Relaxed structures: Fm-3m NaBr(100) on Pm-3m UO3(100)

2 cells of NaBr(100) on 2 of UO3(100), with [010] along [011]; the film is strained by −0.8% and −0.8% in the plane and +0.5% along its normal. The learned potential PET-MAD placed the film on the substrate, for up to three pairs of terminations. DFT then relaxed up to 6 Å on each side of the interface, with the rest of the substrate held and the rest of the film rigid, and the same atoms of each slab alone.

The interface (14 Br, 14 Na, 30 O and 10 U atoms), relaxed in r2SCAN+rVV10:
68
Lattice="4.1305 4.1305 0 -4.1305 4.1305 0 0 0 53.76" pbc="T T F"
O -4.093 4.109 6.917
O 1.879 4.49 8.644
O 0.348 2.189 8.731
U 4.094 4.108 8.698
O -0.429 6.019 8.692
O -1.961 3.721 8.787
U -0.039 4.107 8.776
O 4.051 4.109 10.603
O 0.026 4.147 10.958
U 0 0 12.9
O 0 2.065 12.9
O -2.065 4.13 12.9
U 0 4.131 12.9
O 2.065 4.13 12.9
O 0 6.196 12.9
O 0 0 14.966
O 0 4.131 14.966
U 0 0 17.031
O 0 2.065 17.031
O -2.065 4.13 17.031
U 0 4.131 17.031
O 2.065 4.13 17.031
O 0 6.196 17.031
O 0 0 19.096
O 0 4.131 19.096
U 0 0 21.161
O 0 2.065 21.161
O -2.065 4.13 21.161
U 0 4.131 21.161
O 2.065 4.13 21.161
O 0 6.196 21.161
O -4.023 4.029 23.131
O -0.201 4.318 23.345
O 2.112 3.874 25.003
O -0.375 2.02 25.075
U -0.096 4.124 25.276
U 4 4.142 25.296
O -2.354 4.361 25.568
O 0.109 6.261 25.673
O 0.216 3.852 27.04
Br 3.135 4.505 28.177
Na 0.66 6.2 28.386
Na 0.675 2.628 28.992
Br -1.591 4.568 29.286
Br 0.67 2.536 31.989
Br 0.686 6.569 31.973
Na 2.801 4.542 32.067
Na -1.426 4.561 32.07
Na 0.686 2.493 34.978
Br -1.379 4.558 34.978
Br 2.752 4.558 34.978
Na 0.686 6.623 34.978
Br 0.686 2.493 37.939
Na -1.379 4.558 37.939
Na 2.752 4.558 37.939
Br 0.686 6.623 37.939
Na 0.686 2.493 40.9
Br -1.379 4.558 40.9
Br 2.752 4.558 40.9
Na 0.686 6.623 40.9
Br 0.687 2.49 43.842
Br 0.687 6.62 43.842
Na -1.371 4.56 43.88
Na 2.76 4.56 43.88
Na 0.689 2.489 46.75
Na 0.689 6.62 46.75
Br -1.377 4.553 46.884
Br 2.753 4.553 46.884

The strained slab of Fm-3m NaBr(100) alone (14 Br and 14 Na atoms), relaxed in r2SCAN+rVV10:
28
Lattice="4.1305 4.1305 0 -4.1305 4.1305 0 0 0 32" pbc="T T F"
Br -1.364 4.563 7.062
Br 2.766 4.559 7.061
Na 0.702 2.502 7.198
Na 0.708 6.629 7.198
Na -1.373 4.562 10.044
Na 2.761 4.559 10.045
Br 0.693 2.495 10.093
Br 0.695 6.625 10.091
Na 0.693 2.498 13.032
Br -1.372 4.564 13.032
Br 2.758 4.564 13.032
Na 0.693 6.629 13.032
Br 0.693 2.498 15.993
Na -1.372 4.564 15.993
Na 2.758 4.564 15.993
Br 0.693 6.629 15.993
Na 0.693 2.498 18.954
Br -1.372 4.564 18.954
Br 2.758 4.564 18.954
Na 0.693 6.629 18.954
Br 0.694 2.495 21.896
Na -1.365 4.566 21.934
Na 2.766 4.566 21.934
Br 0.694 6.626 21.896
Na 0.696 2.495 24.804
Na 0.696 6.626 24.804
Br -1.371 4.558 24.939
Br 2.76 4.558 24.939
